Relaxed structures from a DFT study of CH3C(CH2)O adsorbed on Ru(0001)

They can include metastable forms and reference structures, such as a clean host or a free molecule. Learned potentials proposed many of the starting structures, and made any amorphous part.

A slab (C3H5ORu64), relaxed in rev-vdW-DF2 with the first 32 atoms held:
73
Lattice="10.8425 0 0 -5.4212 9.3898 0 0 0 25" pbc="T T F"
Ru 0 1.565 6
Ru 2.711 1.565 6
Ru 5.421 1.565 6
Ru 8.132 1.565 6
Ru -1.355 3.912 6
Ru 1.355 3.912 6
Ru 4.066 3.912 6
Ru 6.777 3.912 6
Ru -2.711 6.26 6
Ru 0 6.26 6
Ru 2.711 6.26 6
Ru 5.421 6.26 6
Ru -4.066 8.607 6
Ru -1.355 8.607 6
Ru 1.355 8.607 6
Ru 4.066 8.607 6
Ru 1.355 0.783 8.138
Ru 4.066 0.783 8.138
Ru 6.777 0.783 8.138
Ru 9.487 0.783 8.138
Ru 0 3.13 8.138
Ru 2.711 3.13 8.138
Ru 5.421 3.13 8.138
Ru 8.132 3.13 8.138
Ru -1.355 5.477 8.138
Ru 1.355 5.477 8.138
Ru 4.066 5.477 8.138
Ru 6.777 5.477 8.138
Ru -2.711 7.825 8.138
Ru 0 7.825 8.138
Ru 2.711 7.825 8.138
Ru 5.421 7.825 8.138
Ru 2.733 6.26 10.248
Ru 0.008 1.567 10.287
Ru 2.72 1.563 10.277
Ru 5.428 1.558 10.266
Ru 8.141 1.557 10.269
Ru -1.35 3.909 10.258
Ru 1.369 3.904 10.259
Ru 4.069 3.912 10.266
Ru 6.784 3.909 10.267
Ru -2.71 6.263 10.269
Ru 0.001 6.255 10.258
Ru 5.435 6.252 10.27
Ru -4.056 8.605 10.277
Ru -1.348 8.606 10.276
Ru 1.356 8.601 10.271
Ru 4.077 8.611 10.277
Ru 1.369 0.771 12.333
Ru 4.069 0.789 12.336
Ru 6.778 0.789 12.33
Ru 9.489 0.775 12.333
Ru 2.738 3.113 12.325
Ru 5.413 3.126 12.331
Ru 8.093 3.094 12.318
Ru -1.374 5.41 12.343
Ru 4.096 5.472 12.323
Ru 6.77 5.477 12.326
Ru -2.723 7.839 12.33
Ru 2.751 7.849 12.317
Ru 5.43 7.819 12.332
Ru -0.029 3.163 12.367
Ru 1.395 5.521 12.372
Ru 0.001 7.814 12.367
O -0.516 4.556 14.129
C 0.847 6.565 14.25
H -0.117 7.165 14.319
C 0.67 5.143 14.444
H 1.66 7.025 14.822
H 1.587 3.324 15.148
C 1.513 4.385 15.432
H 2.524 4.808 15.5
H 1.035 4.44 16.426

A slab (C3H5ORu64), relaxed in rev-vdW-DF2 with the first 32 atoms held:
73
Lattice="10.8425 0 0 -5.4212 9.3898 0 0 0 25" pbc="T T F"
Ru 0 1.565 6
Ru 2.711 1.565 6
Ru 5.421 1.565 6
Ru 8.132 1.565 6
Ru -1.355 3.912 6
Ru 1.355 3.912 6
Ru 4.066 3.912 6
Ru 6.777 3.912 6
Ru -2.711 6.26 6
Ru 0 6.26 6
Ru 2.711 6.26 6
Ru 5.421 6.26 6
Ru -4.066 8.607 6
Ru -1.355 8.607 6
Ru 1.355 8.607 6
Ru 4.066 8.607 6
Ru 1.355 0.783 8.138
Ru 4.066 0.783 8.138
Ru 6.777 0.783 8.138
Ru 9.487 0.783 8.138
Ru 0 3.13 8.138
Ru 2.711 3.13 8.138
Ru 5.421 3.13 8.138
Ru 8.132 3.13 8.138
Ru -1.355 5.477 8.138
Ru 1.355 5.477 8.138
Ru 4.066 5.477 8.138
Ru 6.777 5.477 8.138
Ru -2.711 7.825 8.138
Ru 0 7.825 8.138
Ru 2.711 7.825 8.138
Ru 5.421 7.825 8.138
Ru 2.716 6.257 10.244
Ru 0.003 1.563 10.273
Ru 2.72 1.563 10.275
Ru 5.429 1.559 10.267
Ru 8.135 1.558 10.268
Ru -1.349 3.909 10.276
Ru 1.359 3.906 10.265
Ru 4.068 3.912 10.271
Ru 6.784 3.908 10.267
Ru -2.703 6.254 10.269
Ru 0.01 6.256 10.265
Ru 5.424 6.256 10.272
Ru -4.061 8.595 10.277
Ru -1.353 8.611 10.268
Ru 1.359 8.611 10.274
Ru 4.081 8.612 10.267
Ru 1.357 0.78 12.331
Ru 4.06 0.801 12.328
Ru 6.782 0.81 12.328
Ru 9.495 0.79 12.329
Ru 0.001 3.116 12.327
Ru 2.717 3.109 12.329
Ru 5.424 3.127 12.331
Ru 8.125 3.119 12.335
Ru -1.369 5.452 12.324
Ru 4.089 5.462 12.332
Ru 6.775 5.472 12.328
Ru -2.734 7.831 12.322
Ru 5.442 7.825 12.33
Ru 1.373 5.473 12.407
Ru -0.022 7.816 12.359
Ru 2.733 7.822 12.351
C 2.236 6.489 14.184
O -0.042 7.231 14.332
H 2.487 7.612 14.267
C 0.845 6.272 14.552
H 2.983 5.902 14.736
H -0.54 4.839 15.37
H 1.183 4.411 15.603
C 0.463 5.239 15.577
H 0.436 5.724 16.569

A slab (C3H5ORu64), relaxed in rev-vdW-DF2 with the first 32 atoms held:
73
Lattice="10.8425 0 0 -5.4212 9.3898 0 0 0 25" pbc="T T F"
Ru 0 1.565 6
Ru 2.711 1.565 6
Ru 5.421 1.565 6
Ru 8.132 1.565 6
Ru -1.355 3.912 6
Ru 1.355 3.912 6
Ru 4.066 3.912 6
Ru 6.777 3.912 6
Ru -2.711 6.26 6
Ru 0 6.26 6
Ru 2.711 6.26 6
Ru 5.421 6.26 6
Ru -4.066 8.607 6
Ru -1.355 8.607 6
Ru 1.355 8.607 6
Ru 4.066 8.607 6
Ru 1.355 0.783 8.138
Ru 4.066 0.783 8.138
Ru 6.777 0.783 8.138
Ru 9.487 0.783 8.138
Ru 0 3.13 8.138
Ru 2.711 3.13 8.138
Ru 5.421 3.13 8.138
Ru 8.132 3.13 8.138
Ru -1.355 5.477 8.138
Ru 1.355 5.477 8.138
Ru 4.066 5.477 8.138
Ru 6.777 5.477 8.138
Ru -2.711 7.825 8.138
Ru 0 7.825 8.138
Ru 2.711 7.825 8.138
Ru 5.421 7.825 8.138
Ru -0.003 1.562 10.265
Ru 2.716 1.566 10.261
Ru 5.431 1.558 10.258
Ru 8.139 1.556 10.277
Ru -1.345 3.906 10.275
Ru 1.364 3.909 10.272
Ru 4.065 3.908 10.264
Ru 6.784 3.907 10.28
Ru -2.705 6.251 10.276
Ru 0.01 6.254 10.272
Ru 2.717 6.255 10.265
Ru 5.427 6.256 10.273
Ru -4.063 8.6 10.266
Ru -1.341 8.605 10.26
Ru 1.359 8.604 10.265
Ru 4.075 8.604 10.264
Ru 1.35 0.763 12.348
Ru 6.789 0.772 12.327
Ru 9.476 0.778 12.334
Ru -0.022 3.134 12.327
Ru 5.45 3.147 12.318
Ru 8.149 3.123 12.336
Ru -1.348 5.47 12.33
Ru 1.348 5.497 12.327
Ru 4.08 5.499 12.323
Ru 6.78 5.472 12.331
Ru -2.701 7.787 12.32
Ru 0.025 7.809 12.328
Ru 2.713 7.828 12.334
Ru 5.407 7.805 12.327
Ru 4.041 0.762 12.386
Ru 2.741 3.15 12.368
C 2.736 0.499 14.177
H 1.624 0.818 14.255
O 3.208 2.839 14.362
C 3.577 1.602 14.605
H -2.544 8.942 14.718
H 5.495 2.086 15.45
C 4.651 1.408 15.638
H 5.012 0.372 15.656
H 4.231 1.657 16.629

A slab (C3H5ORu64), relaxed in rev-vdW-DF2 with the first 32 atoms held:
73
Lattice="10.8425 0 0 -5.4212 9.3898 0 0 0 25" pbc="T T F"
Ru 0 1.565 6
Ru 2.711 1.565 6
Ru 5.421 1.565 6
Ru 8.132 1.565 6
Ru -1.355 3.912 6
Ru 1.355 3.912 6
Ru 4.066 3.912 6
Ru 6.777 3.912 6
Ru -2.711 6.26 6
Ru 0 6.26 6
Ru 2.711 6.26 6
Ru 5.421 6.26 6
Ru -4.066 8.607 6
Ru -1.355 8.607 6
Ru 1.355 8.607 6
Ru 4.066 8.607 6
Ru 1.355 0.783 8.138
Ru 4.066 0.783 8.138
Ru 6.777 0.783 8.138
Ru 9.487 0.783 8.138
Ru 0 3.13 8.138
Ru 2.711 3.13 8.138
Ru 5.421 3.13 8.138
Ru 8.132 3.13 8.138
Ru -1.355 5.477 8.138
Ru 1.355 5.477 8.138
Ru 4.066 5.477 8.138
Ru 6.777 5.477 8.138
Ru -2.711 7.825 8.138
Ru 0 7.825 8.138
Ru 2.711 7.825 8.138
Ru 5.421 7.825 8.138
Ru 0.005 1.564 10.266
Ru 2.718 1.562 10.265
Ru 5.425 1.568 10.264
Ru 8.143 1.56 10.258
Ru -1.346 3.901 10.26
Ru 1.365 3.907 10.272
Ru 4.073 3.906 10.271
Ru 6.778 3.907 10.261
Ru -2.703 6.261 10.266
Ru 0.01 6.259 10.276
Ru 2.721 6.254 10.275
Ru 5.422 6.264 10.265
Ru -4.059 8.601 10.264
Ru -1.349 8.604 10.273
Ru 1.364 8.603 10.28
Ru 4.077 8.606 10.277
Ru 6.777 0.749 12.318
Ru 1.354 0.779 12.334
Ru 4.055 0.759 12.323
Ru 9.503 0.777 12.327
Ru 0.026 3.116 12.328
Ru 2.69 3.127 12.326
Ru -1.318 5.488 12.32
Ru 1.366 5.475 12.33
Ru 4.051 5.494 12.327
Ru 6.791 5.491 12.348
Ru -2.701 7.847 12.327
Ru 0.006 7.825 12.331
Ru 2.726 7.813 12.336
Ru 5.42 7.837 12.334
Ru 5.419 3.094 12.368
Ru 8.137 3.162 12.386
C 7.712 4.421 14.178
H 6.883 5.227 14.256
O 5.917 2.847 14.361
C 7.174 3.142 14.604
H -2.24 4.77 14.72
H 7.697 1.238 15.456
C 7.877 2.307 15.637
H 8.957 2.498 15.645
H 7.461 2.558 16.629

A slab (C3H5ORu64), relaxed in rev-vdW-DF2 with the first 32 atoms held:
73
Lattice="10.8425 0 0 -5.4212 9.3898 0 0 0 25" pbc="T T F"
Ru 0 1.565 6
Ru 2.711 1.565 6
Ru 5.421 1.565 6
Ru 8.132 1.565 6
Ru -1.355 3.912 6
Ru 1.355 3.912 6
Ru 4.066 3.912 6
Ru 6.777 3.912 6
Ru -2.711 6.26 6
Ru 0 6.26 6
Ru 2.711 6.26 6
Ru 5.421 6.26 6
Ru -4.066 8.607 6
Ru -1.355 8.607 6
Ru 1.355 8.607 6
Ru 4.066 8.607 6
Ru 1.355 0.783 8.138
Ru 4.066 0.783 8.138
Ru 6.777 0.783 8.138
Ru 9.487 0.783 8.138
Ru 0 3.13 8.138
Ru 2.711 3.13 8.138
Ru 5.421 3.13 8.138
Ru 8.132 3.13 8.138
Ru -1.355 5.477 8.138
Ru 1.355 5.477 8.138
Ru 4.066 5.477 8.138
Ru 6.777 5.477 8.138
Ru -2.711 7.825 8.138
Ru 0 7.825 8.138
Ru 2.711 7.825 8.138
Ru 5.421 7.825 8.138
Ru 4.075 3.908 10.246
Ru 0.006 1.561 10.267
Ru 2.722 1.563 10.27
Ru 5.428 1.559 10.265
Ru 8.14 1.563 10.276
Ru -1.35 3.908 10.268
Ru 1.365 3.908 10.271
Ru 6.777 3.911 10.265
Ru 0.009 6.248 10.277
Ru -2.699 6.263 10.267
Ru 2.707 6.265 10.268
Ru 5.433 6.263 10.273
Ru -4.058 8.602 10.267
Ru -1.35 8.606 10.273
Ru 1.368 8.604 10.274
Ru 4.077 8.6 10.268
Ru 1.354 0.78 12.331
Ru 4.067 0.761 12.33
Ru 6.783 0.769 12.323
Ru 9.498 0.771 12.335
Ru 0.006 3.124 12.328
Ru 2.692 3.113 12.332
Ru 8.151 3.107 12.321
Ru -1.325 5.486 12.322
Ru 1.344 5.477 12.33
Ru -2.695 7.845 12.328
Ru 0.006 7.823 12.331
Ru 2.708 7.833 12.329
Ru 5.426 7.854 12.328
Ru 5.41 3.127 12.407
Ru 4.05 5.473 12.351
Ru 6.808 5.47 12.356
C 4.56 4.149 14.189
O 6.835 4.9 14.333
H 4.305 5.272 14.267
C 5.95 3.94 14.556
H 3.815 3.561 14.743
H 7.341 2.507 15.367
H 5.62 2.07 15.592
C 6.336 2.901 15.574
H 6.357 3.379 16.569
